Relaxed structures: P63/mmc Os(10-10) on P6/mmm YSi2(10-10)

4 cells of Os(10-10) on 3 of YSi2(10-10), with [1-210] along [1-213]; the film is strained by +4.5% and −1.4% in the plane and −0.9% along its normal. The learned potential PET-MAD placed the film on the substrate, for up to three pairs of terminations. DFT then relaxed up to 6 Å on each side of the interface, with the rest of the substrate held and the rest of the film rigid, and the same atoms of each slab alone.

The interface (Os40Si24Y12), relaxed in r2SCAN+rVV10:
76
Lattice="3.9753 4.0667 0 -7.9507 4.0667 0 0 0 38.4" pbc="T T F"
Si -5.963 4.065 7.071
Si -1.988 4.065 7.071
Si 1.988 4.065 7.071
Y -3.975 2.034 8.155
Y 0.001 2.034 8.155
Y -3.975 6.101 8.155
Si -5.961 4.065 9.348
Si -1.986 4.065 9.348
Si 1.989 4.065 9.348
Si -1.987 2.03 10.549
Si -5.962 6.096 10.549
Si -1.987 6.096 10.549
Y -3.976 4.066 11.751
Y -0.001 4.066 11.751
Y 3.974 4.065 11.751
Si -1.988 2.033 12.866
Si 1.988 2.033 12.866
Si -1.988 6.1 12.866
Si -5.963 4.067 14.04
Si -1.988 4.067 14.04
Si 1.988 4.067 14.04
Y -3.976 2.038 15.196
Y 0.018 2.025 15.185
Y -3.994 6.116 15.186
Si 2.048 4.038 16.379
Si -6.024 4.113 16.379
Si -1.988 4.075 16.351
Si -1.998 2.023 17.511
Si -1.982 6.129 17.509
Si 1.987 2.043 17.625
Y 0.044 4.014 18.627
Y -4.023 4.14 18.628
Y 0.001 0.015 19.005
Si -2.2 2.27 19.814
Si -1.781 5.885 19.813
Si 1.99 2.054 20.029
Os -0.394 2.499 21.302
Os -5.532 3.65 21.296
Os 1.554 4.502 21.296
Os -3.586 5.656 21.302
Os -2.99 3.064 22.04
Os -0.99 5.09 22.039
Os -0.001 0.011 22.175
Os 1.984 2.042 22.31
Os -1.498 1.553 23.653
Os 0.483 3.589 23.675
Os -4.462 4.564 23.676
Os -2.481 6.6 23.653
Os -3.978 2.043 24.373
Os -1.99 4.076 24.368
Os 0.966 0.99 24.454
Os 3.005 3.095 24.454
Os -0.509 2.558 26.006
Os -5.464 3.552 26.011
Os 1.484 4.601 26.011
Os -3.471 5.595 26.006
Os -0.003 0.01 26.772
Os 1.985 2.043 26.772
Os -2.984 3.06 26.772
Os -0.996 5.093 26.772
Os -1.492 1.535 28.371
Os 0.496 3.568 28.371
Os -4.473 4.585 28.371
Os -2.486 6.618 28.371
Os 0.993 1.026 29.146
Os -3.976 2.043 29.146
Os 2.981 3.059 29.146
Os -1.988 4.076 29.146
Os -0.494 2.554 30.704
Os -5.463 3.571 30.704
Os 1.493 4.587 30.704
Os -3.476 5.604 30.704
Os 0 0.014 31.337
Os 1.988 2.048 31.337
Os -2.982 3.064 31.337
Os -0.994 5.098 31.337

The strained slab of P63/mmc Os(10-10) alone (Os40), relaxed in r2SCAN+rVV10:
40
Lattice="3.9753 4.0667 0 -7.9507 4.0667 0 0 0 23.04" pbc="T T F"
Os -0.503 2.551 6.566
Os -5.472 3.567 6.565
Os 1.485 4.582 6.565
Os -3.484 5.599 6.566
Os -0.005 0.009 7.222
Os 1.982 2.041 7.222
Os -2.988 3.057 7.222
Os -0.999 5.093 7.222
Os -1.497 1.533 8.787
Os 0.491 3.567 8.787
Os -4.478 4.583 8.787
Os -2.49 6.617 8.787
Os 0.988 1.025 9.533
Os -3.981 2.042 9.533
Os 2.976 3.058 9.532
Os -1.993 4.075 9.532
Os -0.503 2.55 11.143
Os -5.472 3.567 11.143
Os 1.485 4.583 11.143
Os -3.484 5.6 11.143
Os -0.006 0.008 11.897
Os 1.982 2.041 11.897
Os -2.988 3.058 11.897
Os -1 5.091 11.897
Os -1.496 1.533 13.495
Os 0.492 3.567 13.495
Os -4.477 4.583 13.495
Os -2.489 6.617 13.495
Os 0.99 1.024 14.27
Os -3.979 2.041 14.27
Os 2.978 3.057 14.27
Os -1.992 4.074 14.27
Os -0.498 2.552 15.829
Os -5.467 3.569 15.829
Os 1.49 4.586 15.829
Os -3.479 5.602 15.829
Os -0.004 0.013 16.462
Os 1.984 2.046 16.462
Os -2.985 3.063 16.462
Os -0.998 5.096 16.462
